Relaxed structures from a DFT study of the hcp Ti(0001) / fcc Cu(111) junction

They can include metastable forms and reference structures, such as a clean host or a free molecule. Learned potentials proposed many of the starting structures, and made any amorphous part.

The stack (Cu20Ti15), relaxed in r2SCAN under constraints:
35
Lattice="5.0708 0 0 -2.5354 4.3914 0 0 0 33" pbc="T T F"
Ti 3.381 0 6.5
Ti 0.845 1.464 6.5
Ti -1.69 2.928 6.5
Ti 0 0 8.824
Ti 2.535 1.464 8.824
Ti 0 2.928 8.824
Ti 0.819 1.465 11.175
Ti -1.675 2.949 11.175
Ti 0.857 4.367 11.174
Ti 2.535 1.463 13.479
Ti 5.064 0.004 13.556
Ti 0.001 2.935 13.563
Ti 3.354 0.051 15.779
Ti 0.899 1.46 15.772
Ti 3.349 2.885 15.77
Cu 2.538 1.491 17.983
Cu -1.208 3.784 18.049
Cu -0.109 1.489 18.058
Cu 1.333 3.591 18.062
Cu 0.006 0.028 20.134
Cu 2.562 0.034 20.129
Cu -1.281 2.24 20.131
Cu 1.266 2.2 20.133
Cu 1.266 0.756 22.195
Cu 3.804 0.763 22.195
Cu -0.004 2.957 22.188
Cu 2.527 2.955 22.195
Cu -0.01 1.492 24.245
Cu 2.525 1.492 24.245
Cu -1.278 3.688 24.245
Cu 1.258 3.688 24.245
Cu -0.01 0.028 26.306
Cu 2.525 0.028 26.306
Cu -1.278 2.224 26.306
Cu 1.258 2.224 26.306

The stack (Cu20Ti15), relaxed in r2SCAN under constraints:
35
Lattice="5.0708 0 0 -2.5354 4.3914 0 0 0 33" pbc="T T F"
Ti 3.381 0 6.5
Ti 0.845 1.464 6.5
Ti -1.69 2.928 6.5
Ti 0 0 8.824
Ti 2.535 1.464 8.824
Ti 0 2.928 8.824
Ti 0.849 1.471 11.173
Ti 3.382 2.911 11.175
Ti 0.826 4.387 11.174
Ti 5.059 0.002 13.503
Ti -0.006 2.923 13.547
Ti 2.518 1.458 13.551
Ti 3.412 0.018 15.771
Ti 0.788 1.432 15.776
Ti 3.368 2.93 15.77
Cu 4.056 1.713 17.987
Cu 2.727 4.019 18.009
Cu 1.598 1.81 18.085
Cu 0.125 3.887 18.078
Cu 1.499 0.313 20.141
Cu 4.028 0.302 20.128
Cu 0.244 2.484 20.14
Cu 2.805 2.518 20.135
Cu 0.233 1.032 22.2
Cu 2.771 1.038 22.195
Cu -1.025 3.233 22.202
Cu 1.506 3.229 22.193
Cu 1.501 1.765 24.25
Cu 4.036 1.765 24.25
Cu 0.233 3.961 24.25
Cu 2.768 3.961 24.25
Cu 1.501 0.301 26.311
Cu 4.036 0.301 26.311
Cu 0.233 2.497 26.311
Cu 2.768 2.497 26.311

The stack (Cu20Ti15), relaxed in r2SCAN under constraints:
35
Lattice="5.0708 0 0 -2.5354 4.3914 0 0 0 33" pbc="T T F"
Ti 3.381 0 6.5
Ti 0.845 1.464 6.5
Ti -1.69 2.928 6.5
Ti 0 0 8.824
Ti 2.535 1.464 8.824
Ti 0 2.928 8.824
Ti 0.827 1.461 11.177
Ti -1.676 2.948 11.176
Ti 0.864 4.372 11.178
Ti 2.542 1.467 13.489
Ti 0.006 0.005 13.567
Ti 0.006 2.932 13.558
Ti 3.36 0.043 15.783
Ti 0.909 1.473 15.779
Ti 3.365 2.885 15.779
Cu 2.577 1.444 17.991
Cu -0.066 1.431 18.071
Cu 1.369 3.54 18.057
Cu -1.152 3.723 18.064
Cu 1.308 0.72 20.145
Cu 3.828 0.686 20.145
Cu 0.046 2.894 20.148
Cu 2.601 2.892 20.144
Cu 0.037 1.425 22.211
Cu 2.575 1.429 22.216
Cu -1.223 3.626 22.211
Cu 1.31 3.621 22.211
Cu -1.231 2.155 24.265
Cu 1.304 2.155 24.265
Cu -2.499 4.351 24.265
Cu 0.037 4.351 24.265
Cu 1.304 0.691 26.325
Cu 3.84 0.691 26.325
Cu 0.037 2.887 26.325
Cu 2.572 2.887 26.325

The stack (Cu19Ti15), relaxed in r2SCAN under constraints:
34
Lattice="5.0708 0 0 -2.5354 4.3914 0 0 0 33" pbc="T T F"
Ti 3.381 0 6.5
Ti 0.845 1.464 6.5
Ti -1.69 2.928 6.5
Ti 0 0 8.824
Ti 2.535 1.464 8.824
Ti 0 2.928 8.824
Ti 3.383 0.001 11.168
Ti 0.847 1.461 11.151
Ti 3.38 2.927 11.164
Ti 0.056 0.09 13.519
Ti 2.432 1.47 13.519
Ti 0.048 2.839 13.514
Ti -1.685 2.93 15.623
Ti 0.843 4.391 15.617
Ti 0.846 1.469 16.19
Cu 3.399 1.464 17.767
Cu 2.109 3.648 17.767
Cu -0.426 3.673 17.768
Cu 0.851 0.019 19.775
Cu 3.389 0.005 19.817
Cu -0.398 2.197 19.775
Cu 2.115 2.192 19.779
Cu -0.411 0.739 21.848
Cu 2.115 0.738 21.848
Cu -1.682 2.932 21.841
Cu 0.853 2.927 21.848
Cu 0.851 1.467 23.897
Cu 3.387 1.467 23.897
Cu -0.416 3.663 23.897
Cu 2.119 3.663 23.897
Cu 0.851 0.003 25.957
Cu 3.387 0.003 25.957
Cu -0.416 2.199 25.957
Cu 2.119 2.199 25.957

The stack (Cu19Ti15), relaxed in r2SCAN under constraints:
34
Lattice="5.0708 0 0 -2.5354 4.3914 0 0 0 33" pbc="T T F"
Ti 3.381 0 6.5
Ti 0.845 1.464 6.5
Ti -1.69 2.928 6.5
Ti 0 0 8.824
Ti 2.535 1.464 8.824
Ti 0 2.928 8.824
Ti 3.386 0.003 11.165
Ti 0.852 1.465 11.151
Ti -1.687 2.929 11.168
Ti 0.056 0.099 13.519
Ti 2.44 1.469 13.522
Ti 0.065 2.849 13.516
Ti 3.392 0.008 15.622
Ti -1.673 2.941 15.616
Ti 0.857 1.478 16.182
Cu 3.412 1.474 17.762
Cu -0.412 3.682 17.764
Cu 2.124 3.658 17.763
Cu -0.392 0.744 19.779
Cu 2.125 0.75 19.778
Cu -1.67 2.938 19.818
Cu 0.86 2.926 19.778
Cu 0.861 1.469 21.845
Cu 3.397 1.467 21.853
Cu -0.404 3.667 21.854
Cu 2.126 3.666 21.853
Cu 0.859 0.002 23.9
Cu 3.394 0.002 23.9
Cu -0.409 2.198 23.9
Cu 2.127 2.198 23.9
Cu -0.409 0.734 25.961
Cu 2.127 0.734 25.961
Cu -1.677 2.93 25.961
Cu 0.859 2.93 25.961

The stack (Cu20Ti15, net moment 3.9 μB), relaxed in r2SCAN under constraints:
35
Lattice="5.0708 0 0 -2.5354 4.3914 0 0 0 33" pbc="T T F"
Ti 3.381 0 6.5
Ti 0.845 1.464 6.5
Ti -1.69 2.928 6.5
Ti 0 0 8.824
Ti 2.535 1.464 8.824
Ti 0 2.928 8.824
Ti 0.824 1.466 11.187
Ti -1.678 2.946 11.187
Ti 0.855 4.373 11.187
Ti 2.535 1.465 13.502
Ti 5.066 0.005 13.569
Ti 0 2.934 13.576
Ti 3.356 0.05 15.795
Ti 0.896 1.464 15.788
Ti 3.35 2.887 15.788
Cu 2.532 1.472 18
Cu -0.113 1.462 18.074
Cu 1.324 3.571 18.079
Cu -1.211 3.76 18.073
Cu 2.56 0.015 20.149
Cu 3.79 2.218 20.149
Cu 0.005 0.006 20.153
Cu 1.264 2.18 20.151
Cu 1.268 0.733 22.214
Cu 3.805 0.74 22.213
Cu -0.003 2.934 22.207
Cu 2.529 2.932 22.213
Cu -0.006 1.467 24.264
Cu 2.529 1.467 24.264
Cu -1.274 3.662 24.264
Cu 1.262 3.662 24.264
Cu 2.529 0.003 26.324
Cu 5.065 0.003 26.324
Cu 1.262 2.199 26.324
Cu 3.797 2.199 26.324

The stack (Cu20Ti15, net moment 4 μB), relaxed in r2SCAN under constraints:
35
Lattice="5.0708 0 0 -2.5354 4.3914 0 0 0 33" pbc="T T F"
Ti 3.381 0 6.5
Ti 0.845 1.464 6.5
Ti -1.69 2.928 6.5
Ti 0 0 8.824
Ti 2.535 1.464 8.824
Ti 0 2.928 8.824
Ti 0.852 1.473 11.186
Ti 3.385 2.916 11.187
Ti 0.832 4.39 11.186
Ti 5.067 0.006 13.521
Ti 2.528 1.462 13.565
Ti 0.003 2.928 13.562
Ti 3.421 0.023 15.789
Ti 0.799 1.438 15.793
Ti -1.693 2.936 15.786
Cu 4.059 1.727 18.006
Cu 2.729 4.031 18.024
Cu 1.597 1.825 18.104
Cu 0.128 3.904 18.096
Cu 4.027 0.313 20.145
Cu 1.497 0.324 20.158
Cu 0.241 2.496 20.157
Cu 2.803 2.529 20.153
Cu 0.231 1.043 22.216
Cu 2.769 1.049 22.212
Cu -1.027 3.244 22.218
Cu 1.505 3.24 22.21
Cu 1.499 1.775 24.266
Cu 4.034 1.775 24.266
Cu 0.231 3.971 24.266
Cu 2.767 3.971 24.266
Cu 1.499 0.311 26.327
Cu 4.034 0.311 26.327
Cu 0.231 2.507 26.327
Cu 2.767 2.507 26.327

One of the parted halves (Ti15), relaxed in r2SCAN with the first 6 atoms held:
15
Lattice="5.0708 0 0 -2.5354 4.3914 0 0 0 33" pbc="T T F"
Ti 3.381 0 6.5
Ti 0.845 1.464 6.5
Ti -1.69 2.928 6.5
Ti 0 0 8.824
Ti 2.535 1.464 8.824
Ti 0 2.928 8.824
Ti 3.385 0 11.163
Ti 0.848 1.461 11.162
Ti -1.69 2.928 11.161
Ti 2.541 1.476 13.549
Ti -0.013 2.924 13.546
Ti -2.525 4.38 13.552
Ti 0.849 1.465 15.703
Ti -1.684 2.924 15.732
Ti 0.848 4.39 15.697

One of the parted halves (Ti15, net moment 7.6 μB), relaxed in r2SCAN with the first 6 atoms held:
15
Lattice="5.0708 0 0 -2.5354 4.3914 0 0 0 33" pbc="T T F"
Ti 3.381 0 6.5
Ti 0.845 1.464 6.5
Ti -1.69 2.928 6.5
Ti 0 0 8.824
Ti 2.535 1.464 8.824
Ti 0 2.928 8.824
Ti 3.382 0.001 11.18
Ti 0.846 1.462 11.178
Ti -1.691 2.929 11.179
Ti 2.539 1.467 13.582
Ti -0.002 2.927 13.578
Ti -2.531 4.388 13.584
Ti 0.847 1.466 15.79
Ti -1.686 2.926 15.795
Ti 0.845 4.39 15.789

One of the parted halves (Cu20), relaxed in r2SCAN with the first 8 atoms held:
20
Lattice="5.0708 0 0 -2.5354 4.3914 0 0 0 33" pbc="T T F"
Cu -0.006 1.467 24.264
Cu 2.529 1.467 24.264
Cu -1.274 3.662 24.264
Cu 1.262 3.662 24.264
Cu 2.529 0.003 26.324
Cu 5.065 0.003 26.324
Cu 1.262 2.199 26.324
Cu 3.797 2.199 26.324
Cu -0.002 1.467 18.108
Cu 2.532 1.467 18.109
Cu -1.271 3.662 18.108
Cu 1.265 3.663 18.109
Cu 0 0.006 20.15
Cu 2.535 0.006 20.151
Cu -1.266 2.201 20.15
Cu 1.269 2.203 20.151
Cu 1.264 0.736 22.207
Cu 3.799 0.736 22.207
Cu -0.003 2.932 22.208
Cu 2.532 2.932 22.207
